Relaxed structures from a DFT study of Si on Ga's site near the interface of Si3N4 on the polar faces of GaN

They can include metastable forms and reference structures, such as a clean host or a free molecule. Learned potentials proposed many of the starting structures, and made any amorphous part.

A periodic cell (Ga74H21N146Si51, net moment 1 μB), relaxed in r2SCAN:
292
Lattice="11.4786 0 0 -0.4415 11.4701 0 -0.2932 -0.2245 23.9293" pbc="T T T"
H 7.24 10.302 0.022
N 10.162 1.232 0.44
N 0.036 6.63 0.543
N 9.184 4.406 0.686
N 6.987 1.97 0.802
N 3.836 2.714 0.837
N 0.759 3.567 0.834
N 6.129 4.98 0.77
N 2.166 8.857 0.835
N 10.538 9.636 0.779
N 4.299 11.093 0.782
N 1.684 0.436 0.862
N 3.059 5.781 0.866
N 8.301 7.357 0.924
N 5.262 8.078 0.899
N 7.415 10.406 1.011
Ga 8.736 2.498 1.249
Ga 10.134 7.839 1.341
Ga 9.232 10.976 1.313
Ga 6.528 0.275 1.447
Ga 0.397 1.684 1.363
Ga 5.686 3.172 1.413
Ga 2.579 4.087 1.443
Ga 10.95 4.877 1.422
Ga 4.752 6.262 1.42
Ga 1.783 7.03 1.367
Ga 0.838 10.181 1.386
Ga 3.374 0.906 1.461
Ga 7.848 5.562 1.458
Ga 3.915 9.341 1.492
Ga 6.997 8.617 1.559
N 8.79 2.506 3.27
N 10.106 7.847 3.306
N 9.221 10.942 3.296
N 6.53 0.199 3.401
N 3.473 0.961 3.423
N 0.358 1.753 3.355
N 5.64 3.261 3.385
N 2.568 4.003 3.387
N 10.975 4.827 3.352
N 7.876 5.55 3.38
N 4.804 6.313 3.403
N 1.699 7.081 3.367
N 3.907 9.37 3.413
N 0.815 10.119 3.363
N 6.997 8.613 3.464
Ga 1.678 0.446 3.984
Ga 10.086 1.241 3.99
Ga 7.009 1.996 3.959
Ga 3.885 2.749 4.023
Ga 0.818 3.516 3.995
Ga 9.212 4.265 3.981
Ga 6.108 5.032 4.02
Ga 3.019 5.788 3.975
Ga -0.057 6.605 4.013
Ga 8.351 7.338 4.014
Ga 2.123 8.86 4.021
Ga 10.527 9.647 3.974
Ga 7.456 10.43 4.006
Ga 5.225 8.087 4.057
Ga 4.344 11.162 4.056
N 6.982 1.998 5.934
N 9.244 4.268 5.936
N 10.528 9.648 5.935
N 1.686 0.448 5.959
N 10.105 1.244 5.959
N 3.79 2.851 6.029
N 0.963 3.551 6.011
N 6.123 5.034 5.962
N 2.987 5.65 6.004
N -0.065 6.581 5.96
N 8.341 7.344 5.956
N 5.205 8.082 5.994
N 2.137 8.846 5.971
N 7.449 10.418 5.96
N 4.33 11.183 6.002
Ga 6.557 0.212 6.606
Ga 3.424 0.969 6.632
Ga 0.395 1.722 6.635
Ga 8.756 2.495 6.591
Ga 5.666 3.263 6.602
Si 2.579 4.021 6.603
Ga 10.997 4.799 6.6
Ga 7.901 5.553 6.566
Ga 4.791 6.284 6.609
Ga 1.7 7.067 6.602
Ga 10.098 7.881 6.602
Ga 6.998 8.622 6.578
Ga 3.889 9.378 6.617
Ga 0.807 10.135 6.623
Ga 9.218 10.917 6.611
N 2.577 4.021 8.395
N 8.755 2.498 8.541
N 5.662 3.241 8.543
N 10.996 4.792 8.543
N 7.882 5.565 8.502
N 4.788 6.288 8.546
N 1.717 7.085 8.535
N 6.994 8.627 8.52
N 6.545 0.196 8.565
N 3.441 0.97 8.577
N 0.391 1.728 8.597
N 10.108 7.905 8.55
N 3.89 9.36 8.553
N 0.818 10.146 8.593
N 9.214 10.911 8.571
Ga 9.204 4.299 9.133
Ga -0.059 6.607 9.145
Ga 8.334 7.357 9.124
Ga 5.234 8.088 9.145
Ga 10.081 1.227 9.2
Ga 6.992 1.977 9.194
Ga 3.901 2.747 9.198
Ga 0.827 3.513 9.22
Ga 6.135 5.021 9.164
Ga 3.016 5.807 9.179
Ga 2.134 8.861 9.229
Ga 7.444 10.398 9.192
Ga 4.319 11.142 9.182
Ga 1.704 0.436 9.292
Ga 10.544 9.68 9.29
N 8.345 7.376 11.038
N 10.064 1.244 11.139
N 3.887 2.766 11.146
N 9.2 4.34 11.054
N 6.143 4.985 11.109
N 3.004 5.787 11.119
N -0.059 6.635 11.059
N 5.244 8.046 11.078
N 4.275 11.096 11.115
N 6.99 1.962 11.159
N 0.841 3.532 11.208
N 2.148 8.828 11.183
N 7.43 10.395 11.16
N 1.718 0.426 11.269
N 10.557 9.742 11.321
Ga 10.964 4.867 11.649
Ga 6.476 0.154 11.718
Ga 8.773 2.564 11.702
Ga 7.873 5.624 11.72
Ga 4.796 6.25 11.7
Ga 10.092 7.9 11.735
Ga 6.999 8.587 11.706
Ga 0.354 1.715 11.842
Ga 5.664 3.219 11.77
Ga 1.677 7.046 11.813
Ga 3.932 9.284 11.757
Ga 3.488 0.968 11.858
Ga 2.603 4.051 11.924
Ga 9.129 10.998 11.876
Ga 0.928 10.099 12.018
H 3.768 1.14 13.436
H 0.224 1.565 13.384
N 6.101 -0.008 13.549
N 8.942 2.947 13.554
N 10.797 5.192 13.583
N 8.082 5.772 13.636
N 5.004 6.1 13.596
N 9.999 7.813 13.631
N 6.984 8.276 13.594
N 1.407 7.117 13.738
N 4.061 8.677 13.747
N 2.949 4.268 13.795
N 9.023 -0.008 13.943
N 5.576 3.131 13.859
H -0.014 4.528 14.006
N 1.571 9.806 13.965
H 6.549 3.38 14.075
Si 9.151 4.568 14.083
H 4.264 9.614 14.131
Si 8.402 7.415 14.151
Si 5.496 7.605 14.195
Si -0.215 6.83 14.264
Si 4.556 4.644 14.352
H 0.447 2.657 14.452
Si 2.386 8.328 14.484
H 9.321 10.963 14.49
Si 5.594 1.324 14.574
Si 6.957 11.17 14.622
Si 8.831 1.71 14.715
N 0.552 3.394 15.155
N 7.25 1.37 15.282
Si 2.175 3.899 15.267
Si 0.896 10.589 15.254
N 1.519 0.798 15.502
N 10.67 10.636 15.678
N 3.368 2.73 15.845
N 9.206 4.324 15.75
N 4.653 0.448 15.903
N 10.095 1.831 15.911
N 5.694 7.639 15.906
N 8.47 7.854 15.858
N 6.587 10.165 15.928
N -0.385 6.782 16.014
N 4.71 4.824 16.083
Si 10.614 3.454 16.176
N 2.804 8.032 16.173
Si -0.104 0.797 16.28
Si 3.019 1.168 16.278
H 9.047 5.114 16.361
N 1.955 5.248 16.396
Si 7.039 8.58 16.443
Si 9.807 7.578 16.898
Si 4.377 7.918 16.903
N 1.29 10.023 16.898
Si 5.27 10.856 16.919
Si 4.54 3.332 16.978
H 6.423 2.05 17.062
Si 3.45 5.385 17.201
Si 0.503 5.745 17.153
Si -0.363 10.191 17.3
N 4.249 9.568 17.531
N 11.075 4.202 17.615
Si 2.511 9.159 17.603
N 5.697 2.352 17.718
H 6.812 6.038 17.84
N 2.592 1.344 17.926
N 10.305 8.908 17.941
N -0.144 0.31 18.002
N 9.399 6.427 18.089
N 4.068 6.688 18.102
N 6.855 0.112 18.173
N 3.499 3.993 18.196
N 7.087 8.758 18.155
H 2.05 0.603 18.341
H 8.745 2.132 18.645
N 0.608 6.74 18.589
Si 7.929 5.984 18.797
Si 2.673 2.723 18.934
Si 7.373 10.352 18.882
N 9.642 2.198 19.119
Si 10.063 3.878 19.053
Si 5.917 1.267 19.151
N 8.356 4.418 19.338
N 2.11 8.842 19.337
Si 10.363 0.678 19.417
Si 10.569 6.504 19.373
N 8.98 10.664 19.503
Si 10.112 9.289 19.645
Si 6.504 8.117 19.722
Si 4.279 6.268 19.826
Si 1.608 7.26 19.942
N 4.979 -0.073 19.952
N 1.299 3.02 19.962
N 3.812 2.294 20.122
N 10.93 4.97 20.077
N 5.43 4.894 20.169
N 7.501 6.853 20.25
N 2.568 5.851 20.272
N 9.902 7.763 20.319
N 4.896 7.915 20.275
N 6.641 9.747 20.32
N 6.402 2.466 20.37
Si 7.117 4.031 20.439
N 2.144 0.312 20.507
Si 1.127 4.646 20.612
N -0.027 9.882 20.599
Si 1.719 10.056 20.584
Si 3.777 0.733 20.796
Si 4.897 3.361 20.756
Si 4.782 9.729 20.805
N 10.989 0.931 21.13
Si 1.13 1.591 21.051
H -0.386 10.697 21.113
Si 8.697 7.367 21.473
H 0.169 8.226 21.523
N 0.709 7.362 21.562
N 3.138 9.87 21.678
Si 7.262 10.09 21.919
N 8.364 0.281 22.144
N 7.363 4.297 22.178
N 0.777 4.823 22.322
N 8.207 8.742 22.322
N 4.517 3.631 22.415
N 9.55 6.023 22.365
N 5.53 10.141 22.407
H 7.561 0.824 22.486
N 4.078 0.933 22.473
Si 9.806 1.253 22.497
N 1.673 2.293 22.537
N 10.12 3.03 22.517
H 5.494 6.115 22.568
Si -0.158 6.234 22.649
Si 8.97 4.393 22.838
Si 5.786 4.717 22.947
Si 3.428 2.399 23.044
Si 0.377 3.346 23.04
Si 4.05 10.822 22.96
H 1.929 8.625 23.741
H 10.176 9.399 23.686
H 7.95 7.288 23.842
H 5.005 7.902 23.808

A periodic cell (Ga74H21N146Si51, charge +1), relaxed in r2SCAN:
292
Lattice="11.4786 0 0 -0.4415 11.4701 0 -0.2932 -0.2245 23.9293" pbc="T T T"
H 7.243 10.305 0.026
N 10.16 1.236 0.452
N 0.034 6.629 0.553
N 9.187 4.407 0.693
N 6.989 1.973 0.816
N 3.838 2.716 0.841
N 0.761 3.568 0.839
N 6.129 4.984 0.773
N 2.166 8.858 0.839
N 10.538 9.639 0.784
N 4.3 11.096 0.786
N 1.684 0.439 0.874
N 3.058 5.783 0.877
N 8.302 7.359 0.929
N 5.263 8.081 0.904
N 7.417 10.408 1.016
Ga 8.739 2.502 1.247
Ga 10.133 7.842 1.34
Ga 9.231 10.977 1.314
Ga 6.527 0.275 1.445
Ga 0.398 1.688 1.363
Ga 5.686 3.177 1.41
Ga 2.58 4.087 1.441
Ga 10.953 4.877 1.421
Ga 4.754 6.264 1.417
Ga 1.782 7.032 1.368
Ga 0.838 10.183 1.386
Ga 3.377 0.908 1.459
Ga 7.847 5.563 1.456
Ga 3.916 9.344 1.492
Ga 6.999 8.619 1.558
N 8.793 2.507 3.275
N 10.106 7.848 3.308
N 9.222 10.943 3.3
N 6.531 0.199 3.403
N 3.474 0.963 3.425
N 0.358 1.755 3.36
N 5.641 3.264 3.387
N 2.569 4.004 3.389
N 10.977 4.829 3.354
N 7.878 5.55 3.382
N 4.806 6.316 3.404
N 1.7 7.083 3.371
N 3.908 9.371 3.416
N 0.816 10.12 3.365
N 6.999 8.614 3.466
Ga 1.679 0.448 3.98
Ga 10.088 1.242 3.991
Ga 7.009 1.998 3.953
Ga 3.886 2.751 4.021
Ga 0.82 3.518 3.992
Ga 9.213 4.267 3.978
Ga 6.108 5.034 4.017
Ga 3.021 5.789 3.97
Ga -0.056 6.607 4.013
Ga 8.351 7.338 4.012
Ga 2.124 8.862 4.02
Ga 10.528 9.648 3.972
Ga 7.456 10.431 4.003
Ga 5.226 8.089 4.055
Ga 4.345 11.164 4.054
N 6.983 2 5.931
N 9.245 4.27 5.933
N 10.527 9.65 5.933
N 1.685 0.45 5.957
N 10.105 1.245 5.959
N 3.79 2.852 6.027
N 0.961 3.553 6.008
N 6.123 5.035 5.96
N 2.987 5.652 6.001
N -0.066 6.583 5.96
N 8.342 7.346 5.954
N 5.205 8.084 5.992
N 2.136 8.848 5.97
N 7.45 10.42 5.958
N 4.33 11.185 6.001
Ga 6.557 0.214 6.603
Ga 3.424 0.971 6.628
Ga 0.395 1.724 6.632
Ga 8.755 2.497 6.588
Ga 5.667 3.265 6.598
Si 2.579 4.023 6.6
Ga 10.997 4.801 6.598
Ga 7.901 5.555 6.563
Ga 4.792 6.285 6.606
Ga 1.701 7.069 6.6
Ga 10.098 7.884 6.602
Ga 6.999 8.624 6.575
Ga 3.89 9.379 6.615
Ga 0.807 10.136 6.62
Ga 9.218 10.917 6.61
N 2.577 4.021 8.391
N 8.755 2.499 8.535
N 5.664 3.241 8.536
N 10.996 4.792 8.537
N 7.883 5.566 8.496
N 4.789 6.287 8.541
N 1.717 7.086 8.53
N 10.109 7.906 8.547
N 6.995 8.628 8.515
N 3.89 9.36 8.548
N 6.546 0.197 8.558
N 3.441 0.971 8.57
N 0.391 1.729 8.59
N 0.816 10.144 8.586
N 9.215 10.911 8.566
Ga 9.204 4.301 9.131
Ga -0.058 6.607 9.143
Ga 8.334 7.357 9.123
Ga 5.234 8.088 9.142
Ga 10.081 1.228 9.197
Ga 6.992 1.978 9.191
Ga 3.902 2.747 9.195
Ga 0.827 3.514 9.218
Ga 6.136 5.02 9.162
Ga 3.017 5.808 9.178
Ga 2.135 8.861 9.227
Ga 7.443 10.399 9.19
Ga 4.32 11.142 9.179
Ga 1.704 0.434 9.286
Ga 10.544 9.681 9.29
N 9.201 4.34 11.048
N 8.345 7.377 11.032
N 10.063 1.244 11.131
N 3.885 2.766 11.138
N 6.143 4.985 11.104
N 3.004 5.788 11.114
N -0.059 6.635 11.054
N 5.243 8.047 11.072
N 4.275 11.097 11.108
N 6.989 1.963 11.151
N 0.841 3.533 11.201
N 2.147 8.829 11.176
N 7.428 10.396 11.154
N 1.712 0.423 11.252
N 10.553 9.743 11.315
Ga 10.964 4.867 11.65
Ga 6.474 0.157 11.718
Ga 8.772 2.565 11.7
Ga 7.873 5.624 11.72
Ga 4.796 6.251 11.699
Ga 10.091 7.898 11.735
Ga 6.998 8.587 11.704
Ga 0.355 1.714 11.837
Ga 5.661 3.218 11.77
Ga 1.677 7.047 11.812
Ga 3.932 9.285 11.756
Ga 3.481 0.966 11.854
Ga 2.604 4.051 11.924
Ga 9.125 11.001 11.875
Ga 0.928 10.099 12.016
H 3.716 1.127 13.424
H 0.227 1.547 13.375
N 6.103 0.001 13.548
N 8.947 2.947 13.547
N 10.799 5.193 13.578
N 8.084 5.772 13.631
N 5.007 6.101 13.592
N 10 7.814 13.628
N 6.986 8.278 13.589
N 1.408 7.119 13.732
N 4.061 8.682 13.739
N 2.951 4.27 13.791
N 9.03 -0.013 13.928
N 5.579 3.13 13.854
H -0.011 4.528 14.004
N 1.565 9.809 13.954
H 6.552 3.382 14.067
Si 9.153 4.569 14.081
H 4.264 9.617 14.128
Si 8.403 7.416 14.151
Si 5.497 7.607 14.193
Si -0.213 6.831 14.264
Si 4.557 4.646 14.353
H 0.452 2.654 14.456
Si 2.386 8.331 14.48
H 9.328 10.961 14.481
Si 5.615 1.33 14.588
Si 6.963 11.166 14.617
Si 8.842 1.71 14.711
N 0.554 3.398 15.152
N 7.266 1.368 15.281
Si 2.178 3.901 15.266
Si 0.895 10.593 15.251
N 1.523 0.801 15.502
N 9.208 4.323 15.747
N 10.671 10.639 15.676
N 3.372 2.734 15.842
N 4.662 0.456 15.901
N 10.102 1.832 15.906
N 5.695 7.642 15.902
N 8.471 7.853 15.855
N 6.592 10.167 15.925
N -0.384 6.782 16.012
N 4.712 4.827 16.082
Si 10.617 3.456 16.176
N 2.807 8.036 16.166
Si -0.1 0.799 16.282
Si 3.022 1.172 16.276
H 9.043 5.111 16.36
N 1.957 5.251 16.393
Si 7.041 8.581 16.443
Si 9.808 7.578 16.898
Si 4.377 7.921 16.9
N 1.29 10.021 16.891
Si 5.275 10.858 16.919
Si 4.542 3.335 16.98
H 6.432 2.06 17.072
Si 3.451 5.388 17.201
Si 0.505 5.746 17.154
Si -0.362 10.19 17.297
N 4.25 9.572 17.527
N 11.078 4.204 17.616
Si 2.513 9.162 17.602
N 5.7 2.357 17.723
H 6.811 6.038 17.843
N 2.596 1.347 17.926
N 10.305 8.908 17.94
N -0.141 0.309 18.003
N 9.399 6.428 18.089
N 4.067 6.692 18.101
N 6.857 0.113 18.174
N 3.5 3.996 18.196
N 7.087 8.76 18.155
H 2.049 0.606 18.337
N 0.609 6.742 18.589
H 8.745 2.134 18.651
Si 7.929 5.984 18.798
Si 2.674 2.725 18.936
Si 7.375 10.353 18.883
N 9.646 2.198 19.121
Si 10.066 3.879 19.055
Si 5.919 1.268 19.154
N 8.359 4.42 19.343
N 2.111 8.845 19.337
Si 10.364 0.677 19.417
Si 10.569 6.505 19.373
N 8.982 10.664 19.505
Si 10.114 9.289 19.645
Si 6.505 8.118 19.722
Si 4.279 6.271 19.826
Si 1.609 7.263 19.942
N 4.981 -0.072 19.957
N 1.301 3.022 19.967
N 3.814 2.296 20.125
N 10.932 4.971 20.08
N 5.431 4.897 20.174
N 2.568 5.854 20.274
N 7.502 6.855 20.252
N 9.904 7.764 20.321
N 4.897 7.917 20.275
N 6.643 9.747 20.322
N 6.403 2.467 20.375
Si 7.118 4.032 20.441
N 2.145 0.314 20.51
Si 1.129 4.649 20.613
N -0.025 9.883 20.599
Si 1.72 10.058 20.585
Si 3.779 0.735 20.797
Si 4.898 3.363 20.758
Si 4.784 9.728 20.807
N 10.99 0.933 21.137
Si 1.132 1.592 21.054
H -0.386 10.696 21.116
Si 8.698 7.369 21.473
H 0.167 8.229 21.526
N 0.709 7.365 21.569
N 3.139 9.869 21.682
Si 7.263 10.088 21.921
N 8.366 0.281 22.151
N 7.364 4.298 22.183
N 0.779 4.825 22.327
N 8.21 8.741 22.331
N 4.518 3.633 22.42
N 9.551 6.024 22.372
N 5.533 10.14 22.413
H 7.56 0.828 22.474
N 4.079 0.934 22.477
Si 9.805 1.257 22.494
N 1.674 2.293 22.544
N 10.12 3.031 22.526
H 5.494 6.122 22.575
Si -0.158 6.234 22.648
Si 8.971 4.396 22.84
Si 5.787 4.722 22.945
Si 3.429 2.401 23.044
Si 0.379 3.348 23.041
Si 4.051 10.822 22.959
H 1.929 8.627 23.746
H 10.171 9.399 23.692
H 7.953 7.293 23.847
H 5.007 7.908 23.812

A periodic cell (Ga74H21N146Si51, charge +1), relaxed in HSE06:
292
Lattice="11.4786 0 0 -0.4415 11.4701 0 -0.2932 -0.2245 23.9293" pbc="T T T"
H 7.247 10.304 0.027
N 10.162 1.235 0.453
N 0.031 6.629 0.547
N 9.187 4.407 0.69
N 6.992 1.971 0.837
N 3.84 2.715 0.838
N 0.762 3.568 0.835
N 6.129 4.983 0.77
N 2.165 8.858 0.847
N 10.538 9.639 0.793
N 4.303 11.091 0.78
N 1.685 0.438 0.896
N 3.057 5.782 0.899
N 8.304 7.359 0.931
N 5.264 8.079 0.911
N 7.417 10.405 1.015
Ga 8.741 2.502 1.249
Ga 10.134 7.841 1.345
Ga 9.23 10.976 1.317
Ga 6.528 0.27 1.448
Ga 0.399 1.69 1.365
Ga 5.686 3.178 1.411
Ga 2.58 4.082 1.443
Ga 10.954 4.877 1.415
Ga 4.756 6.263 1.422
Ga 1.778 7.031 1.37
Ga 0.838 10.181 1.397
Ga 3.382 0.907 1.457
Ga 7.847 5.563 1.454
Ga 3.917 9.343 1.495
Ga 7 8.618 1.562
N 8.795 2.507 3.278
N 10.107 7.846 3.313
N 9.221 10.942 3.304
N 6.532 0.196 3.406
N 3.477 0.962 3.425
N 0.357 1.756 3.362
N 5.641 3.264 3.389
N 2.569 4 3.391
N 10.977 4.828 3.351
N 7.878 5.548 3.381
N 4.807 6.314 3.409
N 1.698 7.082 3.375
N 3.908 9.37 3.419
N 0.815 10.118 3.374
N 7 8.612 3.47
Ga 7.009 1.996 3.949
Ga 1.681 0.448 3.978
Ga 10.088 1.241 3.994
Ga 3.886 2.75 4.022
Ga 0.82 3.518 3.992
Ga 9.215 4.266 3.978
Ga 6.109 5.032 4.019
Ga 3.02 5.786 3.966
Ga -0.056 6.604 4.015
Ga 8.351 7.336 4.014
Ga 2.125 8.86 4.023
Ga 10.527 9.647 3.976
Ga 7.456 10.429 4.007
Ga 5.226 8.088 4.058
Ga 4.345 11.162 4.057
N 6.983 1.998 5.93
N 9.246 4.269 5.934
N 10.526 9.647 5.937
N 1.686 0.448 5.957
N 10.105 1.243 5.961
N 3.79 2.85 6.028
N 0.961 3.552 6.009
N 6.124 5.033 5.962
N 2.987 5.65 6.001
N -0.066 6.581 5.962
N 8.342 7.343 5.957
N 5.206 8.081 5.995
N 2.136 8.845 5.973
N 7.45 10.417 5.961
N 4.33 11.182 6.003
Ga 6.557 0.212 6.603
Ga 3.423 0.968 6.629
Ga 0.397 1.722 6.631
Ga 8.755 2.495 6.587
Ga 5.667 3.263 6.598
Si 2.579 4.022 6.599
Ga 10.997 4.799 6.599
Ga 7.901 5.552 6.565
Ga 4.792 6.281 6.607
Ga 1.701 7.065 6.601
Ga 10.098 7.881 6.604
Ga 6.999 8.621 6.577
Ga 3.89 9.376 6.617
Ga 0.807 10.134 6.619
Ga 9.217 10.915 6.612
N 2.577 4.019 8.389
N 8.755 2.497 8.535
N 5.664 3.239 8.536
N 10.995 4.79 8.537
N 7.883 5.562 8.497
N 4.789 6.284 8.541
N 1.716 7.082 8.531
N 10.108 7.903 8.549
N 6.994 8.626 8.518
N 3.89 9.357 8.55
N 6.546 0.195 8.559
N 3.442 0.967 8.57
N 0.391 1.727 8.589
N 0.815 10.141 8.585
N 9.214 10.909 8.569
Ga 9.204 4.298 9.131
Ga -0.059 6.604 9.144
Ga 8.333 7.354 9.124
Ga 5.234 8.084 9.143
Ga 10.081 1.226 9.195
Ga 6.992 1.976 9.191
Ga 3.902 2.744 9.192
Ga 0.828 3.512 9.214
Ga 6.135 5.017 9.163
Ga 3.017 5.805 9.178
Ga 2.134 8.858 9.225
Ga 7.442 10.396 9.192
Ga 4.321 11.139 9.18
Ga 1.703 0.431 9.283
Ga 10.543 9.678 9.29
N 9.202 4.337 11.049
N 8.343 7.373 11.034
N 10.062 1.242 11.13
N 3.886 2.764 11.135
N 6.143 4.98 11.104
N 3.003 5.787 11.114
N -0.06 6.632 11.056
N 5.243 8.041 11.074
N 4.278 11.09 11.109
N 1.713 0.418 11.248
N 6.989 1.961 11.151
N 0.842 3.532 11.196
N 2.146 8.826 11.175
N 7.427 10.392 11.158
N 10.552 9.739 11.316
Ga 10.964 4.863 11.649
Ga 6.474 0.156 11.72
Ga 8.772 2.562 11.699
Ga 7.874 5.62 11.72
Ga 4.796 6.245 11.702
Ga 10.088 7.893 11.736
Ga 6.997 8.582 11.707
Ga 3.482 0.961 11.849
Ga 0.357 1.713 11.828
Ga 5.66 3.213 11.77
Ga 1.675 7.045 11.812
Ga 3.93 9.278 11.754
Ga 2.605 4.049 11.922
Ga 9.125 11 11.871
Ga 0.928 10.097 12.013
H 3.709 1.122 13.422
H 0.233 1.548 13.372
N 8.947 2.945 13.546
N 6.108 0.016 13.552
N 10.803 5.187 13.579
N 8.087 5.764 13.629
N 5.01 6.089 13.595
N 9.995 7.804 13.628
N 6.982 8.265 13.591
N 1.4 7.123 13.732
N 4.057 8.672 13.738
N 2.948 4.27 13.792
N 9.03 -0.006 13.935
N 5.574 3.122 13.861
H -0.013 4.524 14.01
N 1.562 9.807 13.955
H 6.545 3.378 14.073
Si 9.159 4.565 14.077
H 4.264 9.602 14.129
Si 8.4 7.405 14.152
Si 5.494 7.597 14.193
Si -0.218 6.826 14.263
Si 4.551 4.638 14.358
H 0.461 2.651 14.469
Si 2.381 8.331 14.48
H 9.325 10.97 14.488
Si 5.621 1.337 14.595
Si 6.964 11.177 14.622
Si 8.847 1.714 14.715
N 0.559 3.397 15.157
N 7.27 1.372 15.29
Si 2.18 3.907 15.272
Si 0.899 10.592 15.253
N 1.528 0.799 15.507
N 9.213 4.319 15.742
N 10.676 10.644 15.675
N 3.372 2.739 15.842
N 4.665 0.467 15.901
N 10.111 1.833 15.905
N 5.693 7.642 15.901
N 8.467 7.848 15.856
N 6.591 10.169 15.924
N -0.39 6.777 16.01
N 4.702 4.827 16.086
Si 10.621 3.456 16.174
N 2.806 8.037 16.166
Si -0.092 0.799 16.283
Si 3.026 1.177 16.278
H 9.044 5.102 16.357
N 1.951 5.252 16.401
Si 7.037 8.582 16.437
Si 9.806 7.574 16.897
Si 4.378 7.924 16.898
N 1.289 10.02 16.89
Si 5.275 10.862 16.918
Si 4.535 3.336 16.984
H 6.418 2.049 17.073
Si 3.445 5.39 17.204
Si 0.494 5.746 17.154
Si -0.362 10.191 17.295
N 4.246 9.574 17.517
N 11.072 4.21 17.615
Si 2.513 9.16 17.595
N 5.688 2.35 17.721
H 6.812 6.044 17.848
N 2.594 1.355 17.924
N 10.303 8.907 17.934
N -0.14 0.308 18.001
N 9.403 6.425 18.09
N 4.065 6.695 18.1
N 6.844 0.115 18.174
N 3.501 4 18.203
N 7.083 8.764 18.151
H 2.048 0.613 18.334
N 0.605 6.744 18.585
H 8.746 2.141 18.678
Si 7.933 5.987 18.801
Si 2.679 2.725 18.94
Si 7.369 10.357 18.877
N 9.657 2.205 19.12
Si 10.067 3.887 19.054
Si 5.903 1.273 19.154
N 8.361 4.424 19.347
N 2.113 8.843 19.331
Si 10.369 0.679 19.417
Si 10.571 6.509 19.375
N 8.98 10.668 19.495
Si 10.111 9.293 19.634
Si 6.504 8.12 19.716
Si 4.279 6.274 19.822
Si 1.606 7.262 19.933
N 4.983 -0.074 19.957
N 1.31 3.027 19.971
N 3.823 2.286 20.121
N 10.937 4.976 20.079
N 5.43 4.901 20.184
N 2.567 5.858 20.27
N 7.501 6.857 20.25
N 9.899 7.77 20.318
N 4.898 7.922 20.268
N 6.644 9.749 20.317
N 6.402 2.476 20.368
Si 7.114 4.043 20.441
N 2.144 0.316 20.504
Si 1.133 4.656 20.612
N -0.023 9.886 20.582
Si 1.722 10.059 20.572
Si 3.777 0.725 20.8
Si 4.9 3.36 20.759
Si 4.787 9.734 20.8
N 10.995 0.933 21.139
Si 1.136 1.597 21.052
H -0.381 10.696 21.1
Si 8.694 7.37 21.468
H 0.152 8.218 21.498
N 0.698 7.36 21.55
N 3.143 9.883 21.669
Si 7.266 10.085 21.914
N 8.375 0.273 22.155
N 7.365 4.299 22.182
N 0.778 4.826 22.325
N 8.203 8.736 22.329
N 4.52 3.627 22.419
N 9.548 6.024 22.366
N 5.535 10.141 22.404
H 7.567 0.824 22.458
N 4.075 0.932 22.477
Si 9.811 1.254 22.498
N 1.675 2.294 22.543
N 10.121 3.029 22.529
H 5.489 6.117 22.574
Si -0.165 6.231 22.638
Si 8.972 4.395 22.838
Si 5.786 4.718 22.94
Si 3.429 2.399 23.041
Si 0.378 3.348 23.038
Si 4.055 10.822 22.952
H 10.175 9.399 23.703
H 5.009 7.903 23.822
H 1.925 8.63 23.756
H 7.96 7.296 23.851
